Relaxed crystal structures

Ag3P11 (Cm), relaxed in HSE06:
{"group": "Cm", "cell": {"a": 13.017, "b": 7.612, "c": 6.659, "beta": 118.68}, "sites": [["Ag", "2a", 0, 0, 0], ["Ag", "2a", 0.2881, 0, 0.0246], ["Ag", "2a", 0.5856, 0, 0.7958], ["P", "2a", 0.0794, 0, 0.7171], ["P", "2a", 0.4897, 0, 0.0503], ["P", "2a", 0.8087, 0, 0.039], ["P", "4b", 0.0176, 0.2435, 0.5225], ["P", "4b", 0.0779, 0.2725, 0.2612], ["P", "4b", 0.2597, 0.3522, 0.4933], ["P", "4b", 0.3309, 0.2793, 0.265]]}

Tl2Ag2HfTe4 (C222), relaxed in HSE06:
{"group": "C222", "cell": {"a": 6.433, "b": 14.757, "c": 6.476}, "sites": [["Tl", "4k", 0.25, 0.25, 0.2119], ["Ag", "2a", 0, 0, 0], ["Ag", "2c", 0.5, 0, 0.5], ["Hf", "2b", 0, 0.5, 0], ["Te", "8l", 0.238, 0.3868, 0.7621]]}

Tl2Ag2HfTe4 (C2/m), relaxed in HSE06:
{"group": "C2/m", "cell": {"a": 16.149, "b": 4.293, "c": 8.396, "beta": 111.48}, "sites": [["Hf", "2a", 0, 0, 0], ["Tl", "4i", 0.86, 0, 0.4113], ["Ag", "4i", 0.3147, 0, 0.0223], ["Te", "4i", 0.4932, 0, 0.2345], ["Te", "4i", 0.1921, 0, 0.2059]]}

KSrAg2Te4 (I4mm), relaxed in HSE06:
{"group": "I4mm", "cell": {"a": 4.479, "c": 24.326}, "sites": [["K", "2a", 0, 0, 0], ["Ag", "4b", 0, 0.5, 0.1357], ["Sr", "2a", 0, 0, 0.7642], ["Te", "2a", 0, 0, 0.2167], ["Te", "2a", 0, 0, 0.5646], ["Te", "4b", 0, 0.5, 0.3742]]}

KSrAg2Te4 (Cc), relaxed in HSE06:
{"group": "Cc", "cell": {"a": 24.782, "b": 4.468, "c": 18.029, "beta": 100.56}, "sites": [["K", "4a", 0, -0.0002, 0], ["K", "4a", 0.0008, -0.0053, 0.2504], ["Ag", "4a", 0.1333, 0.4981, 0.0338], ["Ag", "4a", 0.1333, 0.4968, 0.2837], ["Ag", "4a", 0.1336, -0.0027, 0.1583], ["Ag", "4a", 0.1337, -0.0019, 0.4086], ["Sr", "4a", 0.7597, -0.0045, 0.1904], ["Sr", "4a", 0.7606, -0.0004, 0.4406], ["Te", "4a", 0.2153, -0.0009, 0.0542], ["Te", "4a", 0.2153, -0.0014, 0.3042], ["Te", "4a", 0.5627, -0.0024, 0.1409], ["Te", "4a", 0.5628, -0.0019, 0.391], ["Te", "4a", 0.3725, 0.5298, 0.0946], ["Te", "4a", 0.3724, 0.974, 0.2187], ["Te", "4a", 0.3724, 0.5314, 0.3427], ["Te", "4a", 0.3722, -0.0009, 0.4686]]}
